Relaxed structures from a DFT study of a free-standing 0.84 nm thick (10-10) film of MoP (P-6m2); 6 atomic layers, unlike faces with the top one P-terminated, with 9.7 H atoms/nm² adsorbed in an ordered layer on the top face

They can include metastable forms, forms that only their symmetry keeps from distorting, and reference structures, such as a clean host or a free molecule. Many lattices were held, and may come from another functional.

A film (1 H, 3 Mo and 3 P atoms), relaxed in PBEsol:
7
Lattice="3.1801 0 0 0 3.2359 0 0 0 21.5" pbc="T T F"
Mo 0.006 0.007 7.848
P 1.595 1.626 8.457
Mo 0.005 1.625 10.355
P 1.596 0.006 11.301
H 0.001 1.625 12.302
Mo 0.005 0.007 13.207
P 1.595 1.625 14.341

A film (1 H, 3 Mo and 3 P atoms), relaxed in PBEsol:
7
Lattice="3.1801 0 0 0 3.2359 0 0 0 21.5" pbc="T T F"
Mo 0.028 0.091 7.669
P 1.618 1.712 8.312
Mo 0.029 1.709 10.193
P 1.62 0.097 11.138
Mo 0.043 0.105 12.972
P 1.616 1.713 14.016
H 0.38 0.555 14.675

A film (1 H, 3 Mo and 3 P atoms), relaxed in PBEsol:
7
Lattice="3.1801 0 0 0 3.2359 0 0 0 21.5" pbc="T T F"
Mo 0.006 3.198 7.664
P 1.596 1.584 8.306
Mo 0.006 1.568 10.186
P 1.596 3.19 11.134
Mo 0.006 3.181 12.972
P 1.596 1.553 14.014
H 3.178 0.337 14.691

A film (1 H, 3 Mo and 3 P atoms), relaxed in PBEsol:
7
Lattice="3.1801 0 0 0 3.2359 0 0 0 21.5" pbc="T T F"
Mo 0.003 3.013 7.403
P 1.593 1.395 8.044
Mo 0.003 1.395 9.929
P 1.593 3.013 10.864
Mo 0.003 3.013 12.694
P 1.593 1.395 13.761
H 1.593 1.395 15.192

A film (1 H, 3 Mo and 3 P atoms), relaxed in r2SCAN:
7
Lattice="3.1801 0 0 0 3.2359 0 0 0 21.5" pbc="T T F"
Mo 0.003 3.013 7.363
P 1.593 1.395 8.007
Mo 0.003 1.395 9.912
P 1.593 3.013 10.869
Mo 0.003 3.013 12.719
P 1.593 1.395 13.801
H 1.593 1.395 15.216
